Relaxed surfaces of ZrBaP2O8 (C2/m)

Miller indices refer to the conventional cell with roughly a = 8.6 Å, b = 5.3 Å, c = 7.9 Å, beta = 93.1°. A slab's termination, or an adsorbate's site, needn't be the most stable one. Unless it was free, the lattice is the bulk crystal's, which may come from another functional.

A (11-2) slab (4 Ba, 32 O, 8 P and 4 Zr atoms), relaxed in r2SCAN:
48
Lattice="5.0454 0 0 -0.9904 11.8296 0 0 0 27.8193" pbc="T T F"
O 2.188 3.686 8.269
O 1.352 8.367 8.622
O 3.787 1.716 8.692
O 2.482 10.615 8.936
O 1.399 1.399 9.145
P 2.51 2.481 9.093
Zr 4.897 0.137 9.393
Ba 2.023 6.056 9.501
P 1.499 9.557 9.534
O 0.136 10.343 9.688
O 2.723 2.969 10.568
O 4.428 6.275 10.799
O 1.93 9.141 10.95
O 4.46 0.192 11.343
O 1.207 5.069 11.99
P -0.218 5.67 12.136
O 0.605 2.15 12.3
Ba -0.599 9.438 12.305
Zr 2.276 3.318 12.491
O 3.895 4.555 12.618
P 4.704 1.01 12.664
O 3.353 1.604 13.108
O -0.182 6.757 13.234
O 0.205 0.068 13.701
O 1.43 10.044 14.118
O 1.816 3.355 14.586
O 3.327 8.508 14.711
O 2.785 5.557 15.201
P 1.976 9.102 15.155
Zr 4.404 6.794 15.328
Ba 2.233 0.674 15.514
O 1.029 7.962 15.519
P 1.853 4.442 15.683
O 0.428 5.043 15.83
O 2.22 9.92 16.476
O 4.75 0.971 16.87
O 2.252 3.837 17.02
O 3.957 7.143 17.251
O 0.509 11.599 18.131
P 0.135 0.555 18.285
Ba 4.657 4.056 18.319
Zr 1.783 9.975 18.427
P 4.17 7.631 18.726
O 0.235 8.713 18.675
O 3.208 11.327 18.883
O 2.893 8.396 19.127
O 0.283 1.745 19.197
O 4.492 6.426 19.551

A (101) slab (4 Ba, 32 O, 8 P and 4 Zr atoms), relaxed in r2SCAN with the first 16 atoms held:
48
Lattice="5.3333 0 0 0 12.0007 0 0 0 26.6559" pbc="T T F"
P 2.667 8.996 11.441
Ba 2.667 5.102 11.919
Zr 0 11.102 11.919
P 2.667 1.207 12.396
O 1.411 0.387 12.795
O 3.923 0.387 12.795
O 2.667 8.881 12.971
O 2.667 2.533 13.118
O 0 4.445 13.538
O 0 10.098 13.685
O 1.256 6.591 13.861
O 4.077 6.591 13.861
P 0 5.772 14.26
Ba 0 1.877 14.737
Zr 2.667 7.877 14.737
P 0 9.982 15.215
O 0 10.739 8.233
O 1.243 0.996 8.261
O 4.09 0.996 8.261
O 0 5.636 8.268
P 0 0.162 8.695
Zr 2.667 2.205 9.067
Ba 0 8.085 9.286
O 1.266 3.723 9.413
O 4.067 3.723 9.413
P 0 4.664 9.424
O 0 0.216 10.261
O 2.667 7.672 10.688
O 0 5.448 10.75
O 2.667 1.394 10.862
O 1.402 9.79 11.04
O 3.931 9.79 11.04
O 1.265 9.189 15.615
O 4.069 9.189 15.615
O 0 5.584 15.794
O 2.667 1.531 15.906
O 0 11.307 15.968
O 2.667 6.762 16.395
P 2.667 2.314 17.232
O 1.4 3.255 17.243
O 3.933 3.255 17.243
Ba 2.667 10.894 17.37
Zr 0 4.773 17.588
P 2.667 6.816 17.961
O 2.667 1.342 18.387
O 1.424 5.982 18.394
O 3.91 5.982 18.394
O 2.667 8.239 18.423

A (201) slab (6 Ba, 48 O, 12 P and 6 Zr atoms), relaxed in r2SCAN with the first 30 atoms held:
72
Lattice="9.5954 0 0 -2.9643 10.2464 0 0 0 26.8099" pbc="T T F"
O 4.27 4.011 11.416
O 2.788 9.134 11.416
Ba 0.504 2.922 11.57
Ba -0.978 8.045 11.57
O 6.334 1.832 11.724
O 4.852 6.956 11.724
O 2.829 2.126 12.964
O 2.045 4.836 12.964
O 1.347 7.249 12.964
O 0.563 9.959 12.964
P 6.677 1.932 13.215
P 5.195 7.055 13.215
O 1.121 0.324 13.312
O -0.362 5.447 13.312
Zr 3.871 3.896 13.405
Zr 2.388 9.019 13.405
O 8.103 2.344 13.498
O 6.62 7.467 13.498
P 2.546 0.737 13.595
P 1.064 5.86 13.595
O 6.394 0.542 13.846
O 5.696 2.955 13.846
O 4.912 5.666 13.846
O 4.214 8.079 13.846
O 2.889 0.836 15.086
O 1.407 5.959 15.086
Ba 7.237 4.87 15.24
Ba 5.755 9.993 15.24
O 3.471 3.78 15.394
O 1.989 8.903 15.394
O -1.179 5.203 7.936
O 0.509 0.13 7.969
Ba 2.971 0.84 8.527
O 4.91 2.885 9.239
O 5.695 0.228 9.257
O 4.038 5.25 9.279
O 3.307 8.027 9.254
P -1.48 5.197 9.373
P -2.949 10.211 9.376
O 8.468 0.991 9.717
O 6.799 6.069 9.688
O 6.085 8.786 9.667
O 0.922 8.875 9.74
Zr 6.706 1.989 9.807
O 2.528 3.223 9.767
O 7.666 3.702 9.828
Zr 5.05 6.996 9.769
P 3.892 3.865 9.92
P 2.412 9.085 9.91
O 1.156 0.253 10.372
O -0.458 5.607 10.413
O 8.068 2.415 16.437
O 6.717 7.308 16.397
P 3.847 3.83 16.9
P 2.367 9.05 16.889
Zr 2.517 0.68 17.003
Zr 1.209 5.919 17.041
O -1.407 9.212 16.982
O 3.731 9.692 17.043
O 0.755 1.677 17.092
O 5.337 4.039 17.069
O 0.174 4.128 17.143
O -0.54 6.846 17.122
P -0.387 2.704 17.434
P -1.856 7.718 17.436
O 2.221 7.664 17.531
O 3.528 2.441 17.553
O 2.951 4.888 17.556
O 1.349 10.03 17.571
Ba 6.252 1.828 18.283
O 8.714 2.538 18.841
O -2.158 7.711 18.874

A (112) slab (4 Ba, 32 O, 8 P and 4 Zr atoms), relaxed in r2SCAN:
48
Lattice="5.0454 0 0 0.1938 12.2033 0 0 0 26.9232" pbc="T T F"
O 2.903 5.474 7.875
O 1.371 3.347 8.027
P 2.016 4.63 8.741
O 2.424 9.579 8.781
O 1.771 12.107 8.859
Ba 4.178 7.352 9.159
Zr 2.016 1.873 9.287
O 0.984 5.475 9.491
P 1.88 10.713 9.597
O 2.819 3.812 9.826
O 3.805 1.38 10.081
O 0.457 10.359 10.133
O 2.749 11.024 10.842
O 0.942 2.07 10.966
P 4.54 1.651 11.415
O 3.816 8.477 11.686
O 4.162 6.031 11.856
Zr 4.401 10.481 11.874
Ba 1.595 4.535 12.13
O 4.663 0.322 12.172
O 3.966 2.705 12.316
P 3.777 7.257 12.662
O 0.978 10.165 13.089
O 2.339 7.079 13.2
O 3.34 10.671 13.724
O 4.701 7.585 13.834
P 1.902 10.493 14.262
O 1.52 2.842 14.607
Ba 3.89 1.012 14.794
O 0.822 5.225 14.751
Zr 1.278 7.269 15.05
O 1.517 11.72 15.067
O 1.863 9.273 15.237
P 0.945 3.896 15.508
O 4.543 3.477 15.958
O 2.929 6.727 16.081
O 1.68 4.166 16.842
O 0.176 7.391 16.79
O 2.666 1.735 17.097
P 3.798 7.037 17.326
O 4.502 0.072 17.432
Zr 3.469 3.674 17.637
Ba 1.5 10.398 17.764
O 3.908 5.643 18.064
O 3.255 8.171 18.142
P 3.469 0.917 18.183
O 4.114 2.199 18.897
O 2.582 0.073 19.048

A (001) slab (4 Ba, 32 O, 8 P and 4 Zr atoms), relaxed in r2SCAN with the first 22 atoms held:
48
Lattice="5.3333 0 0 0 8.5663 0 0 0 31.5957" pbc="T T F"
O 2.667 2.834 12.518
O 0 7.117 12.518
O 1.411 0.861 13.355
O 3.923 0.861 13.355
O 1.256 5.144 13.355
O 4.077 5.144 13.355
P 2.667 1.74 13.594
P 0 6.024 13.594
O 2.667 2.263 15.011
O 0 6.547 15.011
Ba 0 0.704 15.798
Ba 2.667 4.987 15.798
O 0 3.427 16.585
O 2.667 7.711 16.585
P 0 3.95 18.002
P 2.667 8.234 18.002
O 1.411 0.547 18.24
O 3.923 0.547 18.24
O 1.256 4.83 18.24
O 4.077 4.83 18.24
O 0 2.857 19.077
O 2.667 7.14 19.077
Ba 0 0.302 8.208
O 2.667 7.73 8.489
O 0 2.707 8.792
P 2.667 7.865 10.01
P 0 3.408 10.142
O 1.241 4.286 10.348
O 4.092 4.286 10.348
O 1.401 0.119 10.374
O 3.932 0.119 10.374
O 2.667 6.614 10.864
O 0 2.368 11.281
Zr 2.667 4.729 11.755
Zr 0 0.481 11.923
Zr 2.667 5.21 19.672
Zr 0 0.962 19.841
O 2.667 3.323 20.314
O 0 7.643 20.732
O 1.425 1.404 21.248
O 3.908 1.404 21.248
O 1.265 5.572 21.222
O 4.068 5.572 21.222
P 2.667 2.282 21.454
P 0 6.392 21.586
O 2.667 2.984 22.804
O 0 6.527 23.107
Ba 2.667 5.388 23.387
